Relaxed surfaces of Sc3RuPt2Sn3 (P-62m)

Miller indices refer to the conventional cell with roughly a = 7.4 Å, c = 3.5 Å. A slab's termination, or an adsorbate's site, needn't be the most stable one. Unless it was free, the lattice is the bulk crystal's, which may come from another functional.

A (11-21) slab (6 Pt, 3 Ru, 9 Sc and 9 Sn atoms), relaxed in RPBE with the first 9 atoms held:
27
Lattice="8.4342 0 0 -2.0512 8.181 0 0 0 21.3559" pbc="T T F"
Pt 7.105 1.9 10.032
Pt 0.115 7.354 10.032
Sc 7.056 4.831 10.317
Sc 2.97 8.019 10.317
Sn 4.571 2.885 10.743
Sn 1.687 5.136 10.743
Sc 1.526 1.956 10.754
Sn 6.015 7.71 11.194
Ru 4.332 5.552 11.324
Pt 7.089 5.267 7.712
Pt 3.385 8.158 7.712
Sn 2.889 1.093 7.876
Sc 5.593 2.796 7.897
Sn 0.358 3.068 7.876
Sc 1.352 6.105 7.897
Sn 4.452 5.705 8.253
Sc 6.312 8.09 8.333
Ru 2.864 3.671 8.863
Pt 3.566 1.029 12.541
Pt 0.131 3.709 12.541
Sc 6.528 1.679 12.859
Sc 0.041 6.74 12.859
Sc 3.02 3.87 13.195
Sn 6.069 4.709 13.493
Sn 3.092 7.032 13.493
Ru 5.783 7.412 13.707
Sn 1.048 1.344 13.934

A (11-21) slab (6 Pt, 3 Ru, 9 Sc and 9 Sn atoms), relaxed in RPBE with the first 14 atoms held:
27
Lattice="8.4342 0 0 -2.0512 8.181 0 0 0 21.3559" pbc="T T F"
Sn 1.048 1.344 6.172
Ru 5.783 7.412 6.399
Sn 6.069 4.709 6.613
Sn 3.092 7.032 6.613
Sc 3.02 3.87 6.91
Sc 6.528 1.679 7.247
Sc 0.041 6.74 7.247
Pt 3.566 1.029 7.564
Pt 0.131 3.709 7.564
Ru 4.332 5.552 8.782
Sn 6.015 7.71 8.912
Sc 1.526 1.956 9.352
Sn 4.571 2.885 9.363
Sn 1.687 5.136 9.363
Sc 7.037 4.835 9.766
Sc 2.978 8.001 9.766
Pt 7.129 1.925 10.067
Pt 0.133 7.383 10.067
Ru 2.875 3.685 11.241
Sn 4.462 5.718 11.849
Sc 6.324 8.105 11.768
Sn 2.905 1.109 12.222
Sc 5.609 2.809 12.201
Sn 0.369 3.087 12.222
Sc 1.361 6.123 12.201
Pt 7.098 5.281 12.378
Pt 3.396 8.17 12.378

A (11-21) slab with C added as an adsorbate (1 C, 6 Pt, 3 Ru, 9 Sc and 9 Sn atoms), relaxed in RPBE with the first 13 atoms held:
28
Lattice="8.4342 0 0 -2.0512 8.181 0 0 0 21.3559" pbc="T T F"
Pt 7.089 5.267 6.462
Pt 3.385 8.158 6.462
Sn 2.889 1.093 6.626
Sc 5.593 2.796 6.647
Sn 0.358 3.068 6.626
Sc 1.352 6.105 6.647
Sn 4.452 5.705 7.003
Sc 6.312 8.09 7.083
Ru 2.864 3.671 7.613
Pt 7.105 1.9 8.782
Pt 0.115 7.354 8.782
Sc 7.056 4.831 9.067
Sc 2.97 8.019 9.067
Sc 1.547 1.982 9.482
Sn 4.628 2.875 9.545
Sn 1.663 5.188 9.546
Ru 4.289 5.497 9.883
Sn 5.948 7.624 9.861
Pt 3.613 1.082 11.32
Pt 0.17 3.763 11.318
Sc 6.731 1.58 11.668
Sc -0.103 6.916 11.669
Sc 3.145 4.031 11.934
Sn 6.116 4.498 12.186
Sn 2.877 7.026 12.188
Ru 5.509 7.058 12.349
Sn 1.469 1.881 12.907
C 0.154 0.189 12.981

A (11-21) slab with C added as an adsorbate (1 C, 6 Pt, 3 Ru, 9 Sc and 9 Sn atoms), relaxed in RPBE with the first 13 atoms held:
28
Lattice="8.4342 0 0 -2.0512 8.181 0 0 0 21.3559" pbc="T T F"
Pt 7.089 5.267 6.462
Pt 3.385 8.158 6.462
Sn 2.889 1.093 6.626
Sc 5.593 2.796 6.647
Sn 0.358 3.068 6.626
Sc 1.352 6.105 6.647
Sn 4.452 5.705 7.003
Sc 6.312 8.09 7.083
Ru 2.864 3.671 7.613
Pt 7.105 1.9 8.782
Pt 0.115 7.354 8.782
Sc 7.056 4.831 9.067
Sc 2.97 8.019 9.067
Sc 1.548 1.985 9.388
Sn 4.597 2.908 9.572
Sn 1.703 5.166 9.572
Sn 6.012 7.705 9.855
Ru 4.331 5.551 10.124
Pt 3.445 0.996 11.235
Pt 0.128 3.584 11.235
Sc 6.435 1.528 11.666
Sc -0.083 6.614 11.666
Sc 2.925 3.748 12.044
C 4.269 5.471 12.127
Ru 5.519 7.073 12.249
Sn 0.908 1.164 12.515
Sn 6.283 4.434 12.65
Sn 2.773 7.172 12.649

A (11-21) slab with C added as an adsorbate (1 C, 6 Pt, 3 Ru, 9 Sc and 9 Sn atoms), relaxed in RPBE with the first 13 atoms held:
28
Lattice="8.4342 0 0 -2.0512 8.181 0 0 0 21.3559" pbc="T T F"
Pt 7.089 5.267 6.462
Pt 3.385 8.158 6.462
Sn 2.889 1.093 6.626
Sc 5.593 2.796 6.647
Sn 0.358 3.068 6.626
Sc 1.352 6.105 6.647
Sn 4.452 5.705 7.003
Sc 6.312 8.09 7.083
Ru 2.864 3.671 7.613
Pt 7.105 1.9 8.782
Pt 0.115 7.354 8.782
Sc 7.056 4.831 9.067
Sc 2.97 8.019 9.067
Sc 1.539 1.973 9.379
Sn 4.599 2.883 9.533
Sn 1.678 5.162 9.533
Ru 4.322 5.54 9.892
Sn 5.998 7.689 10.007
Pt 3.515 0.962 11.231
Pt 0.078 3.644 11.232
Sc 6.384 1.647 11.687
Sc 0.044 6.593 11.686
Sc 2.988 3.828 11.909
Sn 6.012 4.632 12.193
Sn 3.029 6.957 12.191
Sn 0.986 1.264 12.434
Ru 5.673 7.276 12.837
C 5.788 7.407 14.516

A (11-21) slab (6 Pt, 3 Ru, 9 Sc and 9 Sn atoms), relaxed in RPBE with the first 13 atoms held:
27
Lattice="8.4342 0 0 -2.0512 8.181 0 0 0 21.3559" pbc="T T F"
Pt 7.089 5.267 6.462
Pt 3.385 8.158 6.462
Sn 2.889 1.093 6.626
Sc 5.593 2.796 6.647
Sn 0.358 3.068 6.626
Sc 1.352 6.105 6.647
Sn 4.452 5.705 7.003
Sc 6.312 8.09 7.083
Ru 2.864 3.671 7.613
Pt 7.105 1.9 8.782
Pt 0.115 7.354 8.782
Sc 7.056 4.831 9.067
Sc 2.97 8.019 9.067
Sc 1.537 1.97 9.459
Sn 4.605 2.879 9.55
Sn 1.673 5.167 9.55
Ru 4.307 5.521 9.927
Sn 5.971 7.653 9.877
Pt 3.553 0.995 11.288
Pt 0.101 3.688 11.288
Sc 6.559 1.613 11.622
Sc -0.031 6.754 11.622
Sc 2.994 3.837 11.943
Sn 6.012 4.68 12.189
Sn 3.077 6.97 12.188
Ru 5.794 7.426 12.414
Sn 1.059 1.357 12.668
